Relaxed crystal structures

CuCoS4 (P21/c), relaxed in PBE:
{"group": "P2_1/c", "cell": {"a": 5.743, "b": 5.599, "c": 5.599, "beta": 88.99}, "sites": [["Co", "2a", 0, 0, 0], ["Cu", "2d", 0.5, 0, 0.5], ["S", "4e", 0.3835, 0.4017, 0.3987], ["S", "4e", 0.9074, 0.1182, 0.6188]]}

CoAsS6 (P63), relaxed in PBE:
{"group": "P6_3", "cell": {"a": 8.422, "c": 6.071}, "sites": [["Co", "2a", 0, 0, 0], ["As", "2b", "2/3", "1/3", 0.4253], ["S", "6c", 0.2147, 0.0355, 0.2537], ["S", "6c", 0.4273, 0.3055, 0.2108]]}

Co2Se3S12 (R3), relaxed in PBE:
{"group": "R3", "cell": {"a": 15.917, "c": 6.074}, "sites": [["Co", "3a", 0, 0, 0], ["Co", "3a", 0, 0, 0.4954], ["S", "9b", 0.115, 0.0241, 0.7483], ["S", "9b", 0.2321, 0.1677, 0.7527], ["Se", "9b", 0.3547, 0.1492, 0.8664], ["S", "9b", 0.8847, 0.9769, 0.2504], ["S", "9b", 0.7765, 0.8291, 0.2379]]}

Co2Se3S15 (R3), relaxed in PBE:
{"group": "R3", "cell": {"a": 17.731, "c": 6.091}, "sites": [["Co", "3a", 0, 0, 0], ["Co", "3a", 0, 0, 0.499], ["S", "9b", 0.104, 0.0225, 0.7542], ["S", "9b", 0.1999, 0.1543, 0.7001], ["S", "9b", 0.3002, 0.1881, 0.9154], ["S", "9b", 0.3747, 0.1307, 0.8392], ["Se", "9b", 0.4516, 0.1765, 0.5338], ["S", "9b", 0.5638, 0.3149, 0.5861]]}

Co2Te3S15 (R3), relaxed in PBE:
{"group": "R3", "cell": {"a": 18.001, "c": 6.061}, "sites": [["Co", "3a", 0, 0, 0], ["Co", "3a", 0, 0, 0.499], ["S", "9b", 0.1028, 0.0218, 0.7553], ["S", "9b", 0.1982, 0.1518, 0.6992], ["S", "9b", 0.2939, 0.187, 0.9241], ["S", "9b", 0.3663, 0.1273, 0.8638], ["Te", "9b", 0.4462, 0.1673, 0.5233], ["S", "9b", 0.5647, 0.315, 0.5862]]}

CoTeS8 (P1), relaxed in PBE:
{"group": "P1", "cell": {"a": 10.564, "b": 10.533, "c": 6.077, "alpha": 80.4, "beta": 79.23, "gamma": 118.43}, "sites": [["Co", "1a", 0, 0, 0], ["Co", "1a", -0.0005, -0.0009, 0.4999], ["S", "1a", 0.1236, 0.941, 0.7335], ["S", "1a", 0.3548, 0.1072, 0.5527], ["S", "1a", 0.4867, 0.0817, 0.7388], ["S", "1a", 0.4913, 0.8856, 0.7364], ["Te", "1a", 0.607, 0.881, 0.3586], ["S", "1a", 0.8792, 0.063, 0.2738], ["S", "1a", 0.0606, 0.184, 0.6799], ["S", "1a", 0.8936, 0.2403, 0.6684], ["S", "1a", 0.9364, 0.4109, 0.8152], ["S", "1a", 0.1266, 0.6167, 0.5985], ["Te", "1a", 0.1066, 0.7206, 0.2313], ["S", "1a", 0.9319, 0.8111, 0.3288], ["S", "1a", 0.8117, 0.8695, 0.8546], ["S", "1a", 0.7501, 0.643, 0.8801], ["S", "1a", 0.5937, 0.5039, 0.1982], ["S", "1a", 0.3809, 0.476, 0.2229], ["S", "1a", 0.2698, 0.3557, 1.018], ["S", "1a", 0.188, 0.1223, 0.1576]]}

NiCoS4 (P21/c), relaxed in PBE:
{"group": "P2_1/c", "cell": {"a": 5.583, "b": 5.544, "c": 5.563, "beta": 89.56}, "sites": [["Co", "2a", 0, 0, 0], ["Ni", "2d", 0.5, 0, 0.5], ["S", "4e", 0.3844, 0.3935, 0.3935], ["S", "4e", 0.8954, 0.116, 0.616]]}
